Relaxed crystal structures

HoHO (F-43m), relaxed in r2SCAN:
{"group": "F-43m", "cell": {"a": 5.233}, "sites": [["Ho", "4a", 0, 0, 0], ["O", "4c", 0.25, 0.25, 0.25], ["H", "4d", 0.75, 0.75, 0.75]]}

KHoO2 (R-3m), relaxed in r2SCAN:
{"group": "R-3m", "cell": {"a": 3.431, "c": 18.558}, "sites": [["K", "3a", 0, 0, 0], ["Ho", "3b", 0, 0, 0.5], ["O", "6c", 0, 0, 0.2285]]}

LiHoO2 (R-3m), relaxed in r2SCAN:
{"group": "R-3m", "cell": {"a": 3.329, "c": 15.017}, "sites": [["Li", "3a", 0, 0, 0], ["Ho", "3b", 0, 0, 0.5], ["O", "6c", 0, 0, 0.2452]]}

NaHoO2 (R-3m), relaxed in PBEsol:
{"group": "R-3m", "cell": {"a": 3.367, "c": 16.486}, "sites": [["Na", "3a", 0, 0, 0], ["Ho", "3b", 0, 0, 0.5], ["O", "6c", 0, 0, 0.2369]]}

NaHoO2 (R3m), relaxed in r2SCAN:
{"group": "R3m", "cell": {"a": 3.352, "c": 17.254}, "sites": [["Ho", "3a", 0, 0, 0], ["Na", "3a", 0, 0, 0.173], ["O", "3a", 0, 0, 0.4009], ["O", "3a", 0, 0, 0.5968]]}

LiHoO2 (P3m1), relaxed in r2SCAN:
{"group": "P3m1", "cell": {"a": 3.373, "c": 5.255}, "sites": [["Ho", "1a", 0, 0, 0], ["O", "1b", "1/3", "2/3", 0.2444], ["O", "1c", "2/3", "1/3", 0.8048], ["Li", "1c", "2/3", "1/3", 0.4511]]}

HoO(OH) (R3m), relaxed in r2SCAN:
{"group": "R3m", "cell": {"a": 3.486, "c": 14.32}, "sites": [["Ho", "3a", 0, 0, 0], ["O", "3a", 0, 0, 0.4177], ["H", "3a", 0, 0, 0.4874], ["O", "3a", 0, 0, 0.6041]]}

HoMgHO2 (R3m), relaxed in r2SCAN:
{"group": "R3m", "cell": {"a": 3.471, "c": 18.175}, "sites": [["Ho", "3a", 0, 0, 0], ["O", "3a", 0, 0, 0.3902], ["Mg", "3a", 0, 0, 0.4978], ["O", "3a", 0, 0, 0.6051], ["H", "3a", 0, 0, 0.1607]]}
